Relaxed structures from a DFT study of interstitial H at the triple Shockley stacking fault (5,3) on (0001) in SiC (P63mc); 4H polytype

They can include metastable forms, forms that only their symmetry keeps from distorting, and reference structures, such as a clean host or a free molecule. Many lattices were held, and may come from another functional. Learned potentials proposed many of the starting structures, and made any amorphous part.

A periodic cell with the fault and a point defect at one site (144 C, 1 H and 144 Si atoms, charge +1), relaxed in r2SCAN:
289
Lattice="9.2277 -5.3276 0 0 10.6552 0 -1.538 -0.8879 30.1988" pbc="T T T"
Si 7.691 -2.666 0.01
Si 0.001 -0.002 0.01
Si 3.077 -0.002 0.009
Si 6.153 -0.002 0.009
Si 1.539 2.662 0.01
Si 4.615 2.662 0.01
Si 7.69 2.662 0.01
Si 0.001 5.326 0.009
Si 3.077 5.326 0.01
Si 6.153 5.326 0.01
Si 1.539 7.989 0.009
Si 4.615 7.989 0.009
C 4.616 -2.665 1.901
C 7.692 -2.664 1.901
C 0.002 -0.001 1.901
C 3.078 -0.001 1.901
C 6.154 -0.001 1.901
C 1.54 2.663 1.901
C 4.616 2.663 1.901
C 7.692 2.663 1.901
C 0.002 5.327 1.901
C 3.078 5.327 1.901
C 6.154 5.327 1.901
C 1.54 7.991 1.901
Si 6.154 -3.552 2.524
Si 1.54 -0.889 2.524
Si 4.616 -0.889 2.524
Si 7.692 -0.889 2.524
Si 0.002 1.775 2.524
Si 3.078 1.775 2.524
Si 6.154 1.775 2.524
Si 1.54 4.439 2.524
Si 4.616 4.439 2.524
Si 7.692 4.439 2.524
Si 0.002 7.103 2.524
Si 3.078 7.103 2.524
C 6.156 -3.552 4.411
C 1.542 -0.888 4.411
C 4.618 -0.888 4.411
C 7.694 -0.888 4.412
C 0.004 1.776 4.411
C 3.08 1.776 4.411
C 6.156 1.776 4.411
C 1.542 4.439 4.411
C 4.618 4.44 4.411
C 7.694 4.439 4.411
C 0.004 7.103 4.411
C 3.08 7.103 4.411
Si 7.694 -4.44 5.039
Si 3.08 -1.776 5.038
Si 6.156 -1.776 5.039
Si 1.542 0.888 5.039
Si 4.618 0.888 5.039
Si 7.694 0.888 5.039
Si 0.004 3.552 5.039
Si 3.08 3.552 5.039
Si 6.156 3.552 5.039
Si 1.542 6.216 5.039
Si 4.618 6.216 5.039
Si 0.004 8.879 5.039
C 7.694 -4.439 6.935
C 3.081 -1.775 6.934
C 6.157 -1.776 6.934
C 1.542 0.888 6.934
C 4.619 0.889 6.934
C 7.695 0.888 6.934
C 0.005 3.552 6.934
C 3.081 3.552 6.934
C 6.156 3.552 6.934
C 1.543 6.216 6.934
C 4.618 6.217 6.934
C 0.004 8.88 6.934
Si 6.156 -3.551 7.553
Si 1.542 -0.888 7.552
Si 4.619 -0.887 7.552
Si 7.695 -0.888 7.552
Si 0.004 1.776 7.552
Si 3.081 1.776 7.552
Si 6.157 1.777 7.552
Si 1.543 4.441 7.552
Si 4.619 4.441 7.552
Si 7.694 4.44 7.553
Si 0.005 7.104 7.553
Si 3.08 7.105 7.552
C 6.158 -3.55 9.445
C 1.543 -0.886 9.445
C 4.621 -0.886 9.444
C 7.697 -0.887 9.444
C 0.005 1.777 9.445
C 3.082 1.777 9.444
C 6.159 1.777 9.444
C 1.544 4.442 9.444
C 4.62 4.442 9.444
C 7.695 4.441 9.446
C 0.006 7.105 9.445
C 3.082 7.107 9.444
Si 4.62 -2.662 10.064
Si 7.696 -2.662 10.066
Si 0.005 0.001 10.063
Si 3.082 0.001 10.061
Si 6.16 0.001 10.061
Si 1.543 2.666 10.06
Si 4.621 2.666 10.06
Si 7.697 2.666 10.065
Si 0.007 5.33 10.065
Si 3.082 5.333 10.06
Si 6.158 5.33 10.065
Si 1.544 7.993 10.065
C 4.621 -2.66 11.959
C 7.697 -2.662 11.961
C 0.005 0.001 11.96
C 3.083 0.001 11.957
C 6.163 0 11.956
C 1.544 2.667 11.957
C 4.621 2.667 11.956
C 7.697 2.666 11.96
C 0.008 5.33 11.959
C 3.082 5.337 11.955
C 6.159 5.331 11.96
C 1.544 7.995 11.96
Si 7.696 -4.436 12.581
Si 3.083 -1.776 12.578
Si 6.159 -1.775 12.581
Si 1.542 0.888 12.564
Si 4.629 0.886 12.556
Si 7.699 0.891 12.579
Si 0.004 3.556 12.579
Si 3.082 3.565 12.554
Si 6.161 3.556 12.578
Si 1.543 6.22 12.581
Si 4.622 6.221 12.579
Si 0.007 8.881 12.581
C 7.699 -4.436 14.476
C 3.083 -1.777 14.474
C 6.156 -1.772 14.477
C 1.555 0.897 14.472
C 4.638 0.885 14.463
C 7.699 0.89 14.473
C 0.004 3.556 14.474
C 3.085 3.579 14.46
C 6.16 3.555 14.473
C 1.543 6.217 14.476
C 4.621 6.221 14.473
C 0.007 8.885 14.477
Si 3.128 1.812 14.939
Si 6.157 -3.549 15.1
Si 1.549 -0.899 15.097
Si 4.616 -0.896 15.101
Si 7.692 -0.885 15.102
Si -0.002 1.788 15.098
Si 6.172 1.782 15.092
Si 1.531 4.447 15.101
Si 7.697 4.444 15.101
Si 4.63 4.453 15.092
Si 0.006 7.106 15.1
Si 3.081 7.102 15.101
H 2.281 1.232 16.373
C 6.149 -3.562 16.988
C 1.544 -0.89 16.996
C 4.618 -0.897 16.994
C 7.688 -0.892 16.99
C 3.023 1.747 17.024
C 0.002 1.777 16.995
C 6.143 1.765 16.98
C 1.533 4.445 16.992
C 4.602 4.427 16.98
C 7.69 4.437 16.989
C -0.007 7.102 16.988
C 3.074 7.099 16.99
Si 4.615 -2.679 17.63
Si 7.68 -2.669 17.628
Si -0.004 -0.005 17.636
Si 6.154 -0.01 17.629
Si 4.636 2.668 17.609
Si 7.687 2.663 17.626
Si -0.01 5.332 17.629
Si 3.07 5.328 17.629
Si 6.151 5.32 17.626
Si 1.532 7.98 17.628
Si 3.094 -0.081 17.695
Si 1.483 2.71 17.682
C 4.609 -2.672 19.517
C 7.683 -2.672 19.516
C -0.004 -0.006 19.522
C 3.072 -0.018 19.547
C 6.146 -0.009 19.516
C 4.593 2.648 19.49
C 1.525 2.664 19.541
C 7.68 2.657 19.513
C -0.006 5.322 19.517
C 3.068 5.322 19.515
C 6.144 5.317 19.513
C 1.53 7.984 19.517
Si 6.146 -3.562 20.149
Si 7.685 -0.896 20.149
Si 6.144 1.765 20.142
Si 4.604 4.433 20.141
Si 7.682 4.432 20.149
Si -0.009 7.097 20.149
Si 3.07 7.097 20.149
Si 1.524 -0.903 20.162
Si 4.619 -0.903 20.164
Si -0.015 1.767 20.16
Si 3.066 1.767 20.156
Si 1.53 4.445 20.161
C 6.146 -3.56 22.029
C 1.531 -0.896 22.036
C 4.611 -0.897 22.037
C 7.684 -0.895 22.029
C -0.007 1.769 22.035
C 3.07 1.769 22.03
C 6.143 1.77 22.022
C 1.532 4.436 22.035
C 4.607 4.429 22.022
C 7.684 4.433 22.028
C -0.007 7.098 22.029
C 3.07 7.097 22.029
Si 7.683 -4.447 22.664
Si 3.071 -1.784 22.666
Si 6.149 -1.785 22.665
Si 1.531 0.881 22.665
Si 4.61 0.881 22.663
Si 7.683 0.881 22.659
Si -0.006 3.547 22.665
Si 3.071 3.546 22.663
Si 6.146 3.545 22.659
Si 1.532 6.212 22.665
Si 4.608 6.208 22.659
Si -0.008 8.872 22.665
C 7.686 -4.445 24.544
C 3.072 -1.781 24.544
C 6.149 -1.782 24.544
C 1.535 0.883 24.544
C 4.611 0.883 24.542
C 7.685 0.884 24.54
C -0.004 3.547 24.544
C 3.073 3.547 24.542
C 6.148 3.547 24.54
C 1.534 6.212 24.544
C 4.61 6.209 24.54
C -0.004 8.875 24.544
Si 4.611 -2.669 25.178
Si 7.687 -2.669 25.179
Si -0.003 -0.005 25.179
Si 3.073 -0.005 25.179
Si 6.149 -0.005 25.178
Si 1.535 2.66 25.179
Si 4.611 2.66 25.178
Si 7.686 2.659 25.178
Si -0.004 5.324 25.178
Si 3.073 5.323 25.178
Si 6.148 5.322 25.177
Si 1.534 7.987 25.18
C 4.613 -2.667 27.066
C 7.689 -2.667 27.067
C -0.002 -0.003 27.066
C 3.075 -0.003 27.066
C 6.15 -0.003 27.065
C 1.537 2.661 27.066
C 4.612 2.661 27.066
C 7.688 2.661 27.066
C -0.002 5.325 27.066
C 3.074 5.325 27.066
C 6.15 5.324 27.065
C 1.536 7.989 27.067
Si 7.688 -4.443 27.693
Si 3.075 -1.779 27.693
Si 6.151 -1.779 27.693
Si 1.537 0.885 27.693
Si 4.613 0.885 27.693
Si 7.688 0.885 27.693
Si -0.001 3.549 27.693
Si 3.075 3.549 27.693
Si 6.15 3.549 27.693
Si 1.537 6.213 27.693
Si 4.613 6.212 27.693
Si -0.002 8.877 27.693
C 7.69 -4.442 29.577
C 3.077 -1.778 29.577
C 6.152 -1.778 29.576
C 1.539 0.886 29.577
C 4.614 0.886 29.576
C 7.69 0.886 29.576
C 0.001 3.55 29.576
C 3.077 3.55 29.576
C 6.152 3.55 29.576
C 1.538 6.213 29.576
C 4.614 6.213 29.576
C 0 8.877 29.577

A periodic cell with the fault and a point defect at one site (144 C, 1 H and 144 Si atoms, charge +1), relaxed in r2SCAN:
289
Lattice="9.2277 -5.3276 0 0 10.6552 0 -1.538 -0.8879 30.1988" pbc="T T T"
Si 4.615 -2.666 0.009
Si 7.691 -2.666 0.009
Si 0.001 -0.002 0.009
Si 3.077 -0.002 0.009
Si 6.153 -0.002 0.009
Si 1.539 2.662 0.009
Si 4.615 2.662 0.009
Si 7.691 2.662 0.009
Si 0.001 5.326 0.009
Si 3.077 5.326 0.009
Si 6.153 5.326 0.009
Si 1.539 7.989 0.009
C 4.614 -2.665 1.9
C 7.69 -2.665 1.9
C 0 -0.001 1.9
C 3.076 -0.001 1.9
C 6.152 -0.001 1.9
C 1.538 2.663 1.9
C 4.614 2.663 1.9
C 7.69 2.663 1.9
C 0 5.327 1.9
C 3.076 5.327 1.9
C 6.152 5.327 1.9
C 1.538 7.991 1.9
Si 6.152 -3.552 2.523
Si 1.538 -0.889 2.523
Si 4.614 -0.889 2.523
Si 7.69 -0.889 2.523
Si 0 1.775 2.523
Si 3.076 1.775 2.523
Si 6.152 1.775 2.523
Si 1.538 4.439 2.523
Si 4.614 4.439 2.523
Si 7.69 4.439 2.523
Si 0 7.103 2.523
Si 3.076 7.103 2.523
C 6.15 -3.552 4.41
C 1.536 -0.888 4.41
C 4.612 -0.888 4.41
C 7.688 -0.888 4.41
C -0.002 1.776 4.41
C 3.074 1.776 4.41
C 6.15 1.776 4.41
C 1.536 4.44 4.41
C 4.612 4.44 4.41
C 7.688 4.44 4.41
C -0.002 7.104 4.41
C 3.074 7.103 4.41
Si 7.687 -4.44 5.038
Si 3.074 -1.776 5.038
Si 6.149 -1.776 5.038
Si 1.536 0.888 5.038
Si 4.611 0.888 5.038
Si 7.687 0.888 5.038
Si -0.002 3.552 5.038
Si 3.073 3.552 5.038
Si 6.149 3.552 5.038
Si 1.536 6.216 5.038
Si 4.611 6.216 5.038
Si -0.002 8.88 5.038
C 7.685 -4.439 6.933
C 3.072 -1.775 6.933
C 6.148 -1.775 6.933
C 1.534 0.889 6.933
C 4.61 0.889 6.933
C 7.686 0.889 6.933
C -0.004 3.553 6.933
C 3.071 3.552 6.933
C 6.147 3.552 6.933
C 1.534 6.217 6.933
C 4.609 6.216 6.933
C -0.004 8.881 6.933
Si 6.147 -3.551 7.551
Si 1.534 -0.887 7.552
Si 4.61 -0.887 7.552
Si 7.685 -0.886 7.551
Si -0.004 1.777 7.551
Si 3.072 1.777 7.551
Si 6.147 1.777 7.552
Si 1.534 4.441 7.551
Si 4.609 4.44 7.551
Si 7.685 4.441 7.551
Si -0.004 7.105 7.551
Si 3.072 7.104 7.552
C 6.145 -3.551 9.443
C 1.533 -0.887 9.444
C 4.609 -0.887 9.445
C 7.684 -0.886 9.444
C -0.006 1.777 9.443
C 3.071 1.777 9.444
C 6.146 1.777 9.445
C 1.532 4.442 9.443
C 4.607 4.44 9.443
C 7.683 4.441 9.443
C -0.006 7.106 9.443
C 3.07 7.105 9.445
Si 4.608 -2.662 10.065
Si 7.683 -2.662 10.059
Si -0.006 0 10.06
Si 3.071 0.001 10.063
Si 6.146 0.002 10.065
Si 1.533 2.666 10.06
Si 4.609 2.665 10.065
Si 7.684 2.665 10.064
Si -0.006 5.332 10.06
Si 3.07 5.329 10.064
Si 6.144 5.328 10.06
Si 1.533 7.992 10.065
C 4.607 -2.662 11.96
C 7.682 -2.661 11.955
C -0.007 0.001 11.956
C 3.071 0.001 11.959
C 6.145 0.003 11.96
C 1.532 2.667 11.956
C 4.608 2.665 11.96
C 7.683 2.666 11.958
C -0.006 5.336 11.955
C 3.069 5.33 11.958
C 6.14 5.326 11.954
C 1.532 7.993 11.96
Si 7.674 -4.443 12.554
Si 3.069 -1.775 12.581
Si 6.143 -1.772 12.578
Si 1.535 0.888 12.562
Si 4.608 0.891 12.581
Si 7.682 0.892 12.579
Si -0.006 3.564 12.555
Si 3.072 3.556 12.578
Si 6.146 3.552 12.58
Si 1.533 6.218 12.581
Si 4.605 6.218 12.579
Si -0.006 8.878 12.578
C 7.662 -4.446 14.46
C 3.069 -1.771 14.476
C 6.144 -1.772 14.473
C 1.521 0.897 14.471
C 4.606 0.891 14.476
C 7.684 0.893 14.473
C -0.01 3.574 14.462
C 3.073 3.557 14.474
C 6.148 3.555 14.476
C 1.532 6.216 14.476
C 4.605 6.217 14.473
C -0.006 8.879 14.474
Si -0.056 1.804 14.936
Si 6.131 -3.545 15.093
Si 1.528 -0.898 15.098
Si 4.606 -0.884 15.102
Si 7.674 -0.874 15.093
Si 3.08 1.789 15.098
Si 6.147 1.778 15.1
Si 1.544 4.445 15.102
Si 4.612 4.443 15.102
Si 7.687 4.43 15.102
Si -0.004 7.103 15.102
Si 3.071 7.105 15.1
H 0.85 1.332 16.37
C 6.166 -3.558 16.98
C 1.535 -0.888 16.995
C 4.615 -0.888 16.99
C 7.702 -0.894 16.98
C 0.051 1.745 17.027
C 3.074 1.78 16.996
C 6.155 1.769 16.988
C 1.543 4.446 16.993
C 4.617 4.438 16.99
C 7.687 4.432 16.993
C 0.004 7.102 16.99
C 3.085 7.104 16.989
Si 4.62 -2.662 17.626
Si 7.673 -2.65 17.609
Si 3.082 -0.003 17.637
Si 6.153 -0.004 17.626
Si 4.625 2.662 17.629
Si 7.69 2.651 17.629
Si 0.007 5.333 17.629
Si 3.088 5.334 17.63
Si 6.152 5.321 17.629
Si 1.546 7.984 17.628
Si -0.014 -0.073 17.685
Si 1.597 2.717 17.693
C 4.625 -2.667 19.513
C 7.712 -2.676 19.49
C 0.005 -0.014 19.543
C 3.082 -0.003 19.522
C 6.161 -0.007 19.513
C 1.553 2.668 19.546
C 4.623 2.659 19.517
C 7.696 2.659 19.517
C 0.009 5.326 19.516
C 3.084 5.326 19.518
C 6.159 5.322 19.516
C 1.547 7.988 19.517
Si 6.161 -3.559 20.141
Si 4.623 -0.893 20.149
Si 7.701 -0.891 20.142
Si 6.16 1.769 20.149
Si 4.62 4.435 20.15
Si 0.008 7.102 20.15
Si 3.086 7.101 20.149
Si 1.552 -0.899 20.16
Si 0.011 1.769 20.156
Si 3.094 1.77 20.161
Si 1.547 4.449 20.163
Si 7.687 4.428 20.162
C 6.162 -3.555 22.022
C 1.546 -0.894 22.035
C 4.621 -0.893 22.029
C 7.697 -0.896 22.022
C 0.006 1.771 22.03
C 3.084 1.771 22.036
C 6.158 1.77 22.029
C 1.545 4.439 22.036
C 4.621 4.435 22.029
C 7.693 4.433 22.035
C 0.007 7.099 22.029
C 3.084 7.1 22.029
Si 7.695 -4.445 22.663
Si 3.084 -1.781 22.664
Si 6.159 -1.78 22.659
Si 1.546 0.883 22.665
Si 4.622 0.882 22.665
Si 7.697 0.882 22.659
Si 0.006 3.549 22.663
Si 3.084 3.549 22.665
Si 6.156 3.545 22.665
Si 1.545 6.215 22.665
Si 4.622 6.212 22.659
Si 0.006 8.874 22.665
C 7.695 -4.443 24.542
C 3.082 -1.78 24.543
C 6.158 -1.78 24.54
C 1.543 0.885 24.543
C 4.62 0.883 24.544
C 7.695 0.883 24.54
C 0.005 3.548 24.542
C 3.081 3.548 24.544
C 6.156 3.547 24.544
C 1.544 6.213 24.544
C 4.621 6.213 24.54
C 0.005 8.875 24.544
Si 4.62 -2.667 25.177
Si 7.695 -2.667 25.178
Si 0.005 -0.004 25.178
Si 3.081 -0.004 25.179
Si 6.158 -0.004 25.177
Si 1.543 2.661 25.178
Si 4.619 2.66 25.179
Si 7.695 2.659 25.178
Si 0.006 5.325 25.178
Si 3.082 5.325 25.177
Si 6.157 5.324 25.177
Si 1.544 7.989 25.179
C 4.618 -2.667 27.065
C 7.693 -2.667 27.065
C 0.003 -0.003 27.066
C 3.079 -0.003 27.066
C 6.156 -0.003 27.065
C 1.541 2.661 27.066
C 4.617 2.66 27.066
C 7.693 2.66 27.065
C 0.004 5.325 27.065
C 3.08 5.325 27.065
C 6.155 5.324 27.065
C 1.541 7.989 27.066
Si 7.693 -4.443 27.693
Si 3.079 -1.779 27.693
Si 6.155 -1.779 27.693
Si 1.541 0.885 27.693
Si 4.617 0.885 27.693
Si 7.693 0.885 27.693
Si 0.003 3.549 27.693
Si 3.079 3.549 27.693
Si 6.155 3.549 27.693
Si 1.541 6.213 27.693
Si 4.617 6.213 27.693
Si 0.003 8.876 27.693
C 7.691 -4.442 29.576
C 3.078 -1.778 29.576
C 6.154 -1.778 29.576
C 1.54 0.886 29.576
C 4.616 0.886 29.576
C 7.691 0.886 29.576
C 0.002 3.55 29.576
C 3.078 3.55 29.576
C 6.154 3.55 29.576
C 1.54 6.213 29.576
C 4.616 6.213 29.576
C 0.002 8.877 29.576

A periodic cell with the fault and a point defect at one site (144 C, 1 H and 144 Si atoms, charge +1), relaxed in r2SCAN:
289
Lattice="9.2277 -5.3276 0 0 10.6552 0 -1.538 -0.8879 30.1988" pbc="T T T"
Si 9.226 -5.326 0.004
Si 4.612 -2.662 0.004
Si 7.688 -2.662 0.004
Si 3.074 0.002 0.004
Si 6.15 0.002 0.004
Si 9.226 0.002 0.004
Si 1.536 2.666 0.004
Si 4.612 2.666 0.004
Si 7.688 2.666 0.004
Si 3.074 5.33 0.004
Si 6.15 5.33 0.004
Si 1.536 7.993 0.004
C 4.611 -2.661 1.899
C 7.687 -2.661 1.9
C -0.003 0.003 1.9
C 3.073 0.003 1.9
C 6.149 0.003 1.9
C 1.535 2.667 1.9
C 4.611 2.667 1.9
C 7.687 2.667 1.899
C -0.003 5.331 1.9
C 3.074 5.331 1.9
C 6.149 5.331 1.899
C 1.535 7.994 1.9
Si 6.148 -3.549 2.518
Si 1.535 -0.886 2.518
Si 4.611 -0.885 2.518
Si 7.686 -0.885 2.518
Si -0.003 1.779 2.517
Si 3.073 1.779 2.517
Si 6.149 1.779 2.518
Si 1.535 4.443 2.517
Si 4.611 4.443 2.518
Si 7.687 4.442 2.518
Si -0.003 7.107 2.518
Si 3.073 7.107 2.518
C 6.146 -3.548 4.409
C 1.533 -0.886 4.41
C 4.609 -0.885 4.41
C 7.684 -0.884 4.41
C -0.006 1.778 4.409
C 3.071 1.779 4.41
C 6.147 1.779 4.41
C 1.533 4.444 4.41
C 4.61 4.443 4.41
C 7.685 4.442 4.409
C -0.005 7.107 4.409
C 3.072 7.107 4.409
Si 7.682 -4.438 5.03
Si 3.071 -1.773 5.035
Si 6.146 -1.773 5.035
Si 1.533 0.89 5.03
Si 4.61 0.89 5.033
Si 7.684 0.892 5.035
Si -0.007 3.556 5.029
Si 3.072 3.556 5.03
Si 6.147 3.555 5.035
Si 1.533 6.222 5.031
Si 4.608 6.219 5.034
Si -0.006 8.883 5.034
C 7.676 -4.44 6.929
C 3.069 -1.773 6.935
C 6.144 -1.772 6.934
C 1.53 0.89 6.931
C 4.608 0.89 6.934
C 7.682 0.892 6.934
C -0.009 3.556 6.93
C 3.069 3.557 6.931
C 6.145 3.555 6.935
C 1.53 6.225 6.93
C 4.606 6.219 6.933
C -0.008 8.884 6.933
Si 7.679 -0.883 7.55
Si -0.017 1.774 7.526
Si 3.072 1.777 7.534
Si 1.53 4.453 7.527
Si 6.141 -3.548 7.551
Si 1.53 -0.888 7.551
Si 4.606 -0.886 7.553
Si 6.145 1.78 7.553
Si 4.609 4.445 7.551
Si 7.682 4.441 7.553
Si -0.009 7.109 7.551
Si 3.07 7.108 7.554
C 6.141 -3.549 9.444
C 1.529 -0.888 9.445
C 4.604 -0.883 9.448
C 7.68 -0.883 9.444
C -0.031 1.77 9.432
C 3.057 1.785 9.442
C 6.141 1.779 9.448
C 4.608 4.445 9.445
C 7.683 4.443 9.448
C 1.526 4.463 9.434
C -0.009 7.109 9.444
C 3.068 7.104 9.448
Si 1.479 2.692 9.904
Si 4.606 -2.661 10.073
Si 7.667 -2.656 10.065
Si -0.005 -0.01 10.075
Si 3.063 -0.009 10.07
Si 6.142 0.004 10.074
Si 4.615 2.678 10.07
Si 7.682 2.667 10.073
Si -0.019 5.342 10.065
Si 3.079 5.333 10.075
Si 6.148 5.332 10.074
Si 1.531 7.991 10.074
H 2.382 2.236 11.335
C 4.619 -2.663 11.962
C 7.702 -2.669 11.954
C -0.005 -0.007 11.967
C 3.071 0 11.968
C 6.151 0 11.962
C 1.587 2.632 12.005
C 4.609 2.669 11.969
C 7.691 2.659 11.962
C 0.009 5.323 11.953
C 3.077 5.334 11.968
C 6.153 5.328 11.963
C 1.538 7.99 11.963
Si 7.688 -4.444 12.598
Si 3.08 -1.784 12.597
Si 6.154 -1.774 12.594
Si 4.617 0.885 12.603
Si 7.688 0.886 12.594
Si -0.019 3.567 12.579
Si 6.161 3.553 12.598
Si 1.54 6.221 12.599
Si 4.623 6.222 12.599
Si -0.001 8.868 12.598
Si 1.523 0.816 12.653
Si 3.133 3.605 12.663
C 7.694 -4.442 14.48
C 3.082 -1.78 14.48
C 6.16 -1.779 14.476
C 1.542 0.875 14.506
C 4.619 0.885 14.482
C 7.697 0.883 14.476
C 0.022 3.54 14.456
C 6.158 3.549 14.481
C 3.089 3.555 14.511
C 1.542 6.214 14.48
C 4.62 6.214 14.482
C 0.005 8.875 14.481
Si 6.157 -3.553 15.114
Si 1.543 -0.905 15.127
Si 4.62 -0.892 15.113
Si 7.698 -0.892 15.104
Si 0.001 1.769 15.117
Si 3.087 1.769 15.125
Si 6.159 1.773 15.113
Si 1.544 4.444 15.119
Si 4.632 4.444 15.129
Si 7.696 4.437 15.115
Si 0.004 7.1 15.114
Si 3.082 7.101 15.115
C 6.158 -3.553 16.994
C 1.544 -0.893 17.001
C 4.621 -0.891 16.993
C 7.7 -0.893 16.985
C 0.005 1.776 16.994
C 3.082 1.773 16.999
C 6.159 1.774 16.993
C 1.542 4.438 16.995
C 4.623 4.439 17.002
C 7.696 4.439 16.994
C 0.005 7.101 16.994
C 3.081 7.101 16.994
Si 4.62 -2.666 17.631
Si 7.695 -2.665 17.631
Si 0.006 -0.002 17.632
Si 3.083 -0.004 17.634
Si 6.16 -0.003 17.627
Si 1.543 2.662 17.633
Si 4.622 2.662 17.634
Si 7.696 2.662 17.631
Si 0.005 5.326 17.631
Si 3.082 5.327 17.633
Si 6.16 5.328 17.635
Si 1.543 7.987 17.635
C 4.619 -2.665 19.518
C 7.695 -2.664 19.517
C 0.005 0 19.518
C 3.081 -0.001 19.519
C 6.158 -0.002 19.514
C 1.543 2.663 19.518
C 4.619 2.663 19.519
C 7.695 2.663 19.518
C 0.004 5.327 19.517
C 3.08 5.326 19.518
C 6.158 5.328 19.52
C 1.543 7.989 19.519
Si 6.157 -3.552 20.147
Si 1.543 -0.889 20.147
Si 4.619 -0.889 20.146
Si 7.695 -0.889 20.147
Si 0.004 1.775 20.147
Si 3.081 1.775 20.147
Si 6.157 1.774 20.146
Si 1.542 4.439 20.147
Si 4.619 4.439 20.147
Si 7.695 4.439 20.148
Si 0.004 7.102 20.148
Si 3.081 7.102 20.148
C 6.155 -3.552 22.029
C 1.541 -0.889 22.029
C 4.617 -0.889 22.028
C 7.692 -0.889 22.029
C 0.003 1.775 22.029
C 3.079 1.775 22.029
C 6.155 1.775 22.028
C 1.541 4.439 22.029
C 4.617 4.439 22.029
C 7.693 4.439 22.029
C 0.003 7.103 22.029
C 3.079 7.103 22.029
Si 7.692 -4.44 22.658
Si 3.079 -1.776 22.657
Si 6.155 -1.776 22.658
Si 1.54 0.887 22.658
Si 4.617 0.887 22.657
Si 7.692 0.887 22.658
Si 0.002 3.551 22.658
Si 3.078 3.551 22.658
Si 6.155 3.551 22.657
Si 1.54 6.215 22.658
Si 4.617 6.215 22.658
Si 0.003 8.879 22.658
C 7.691 -4.439 24.542
C 3.078 -1.776 24.541
C 6.154 -1.775 24.541
C 1.54 0.888 24.541
C 4.615 0.888 24.541
C 7.691 0.888 24.542
C 0.002 3.552 24.541
C 3.077 3.552 24.541
C 6.153 3.552 24.541
C 1.54 6.216 24.542
C 4.616 6.216 24.541
C 0.002 8.88 24.542
Si 4.615 -2.663 25.173
Si 7.691 -2.663 25.173
Si 0.002 0 25.173
Si 3.077 0 25.173
Si 6.153 0.001 25.173
Si 1.539 2.664 25.173
Si 4.615 2.664 25.173
Si 7.691 2.664 25.173
Si 0.001 5.328 25.173
Si 3.077 5.328 25.173
Si 6.153 5.328 25.173
Si 1.54 7.992 25.173
C 4.614 -2.663 27.065
C 7.69 -2.663 27.065
C 0 0.001 27.065
C 3.076 0.001 27.065
C 6.152 0.001 27.065
C 1.538 2.665 27.065
C 4.614 2.665 27.065
C 7.69 2.665 27.065
C 0 5.329 27.065
C 3.076 5.329 27.065
C 6.152 5.329 27.065
C 1.538 7.992 27.065
Si 7.69 -4.439 27.687
Si 3.076 -1.775 27.687
Si 6.152 -1.775 27.687
Si 1.538 0.889 27.687
Si 4.614 0.889 27.687
Si 7.69 0.889 27.687
Si 0 3.553 27.687
Si 3.076 3.553 27.687
Si 6.152 3.553 27.687
Si 1.538 6.217 27.687
Si 4.614 6.217 27.687
Si 0 8.88 27.687
C 7.688 -4.438 29.575
C 3.075 -1.774 29.575
C 6.15 -1.774 29.575
C 1.537 0.89 29.575
C 4.612 0.89 29.575
C 7.688 0.89 29.575
C -0.001 3.554 29.575
C 3.075 3.554 29.575
C 6.15 3.554 29.575
C 1.537 6.217 29.575
C 4.613 6.217 29.575
C -0.001 8.881 29.575
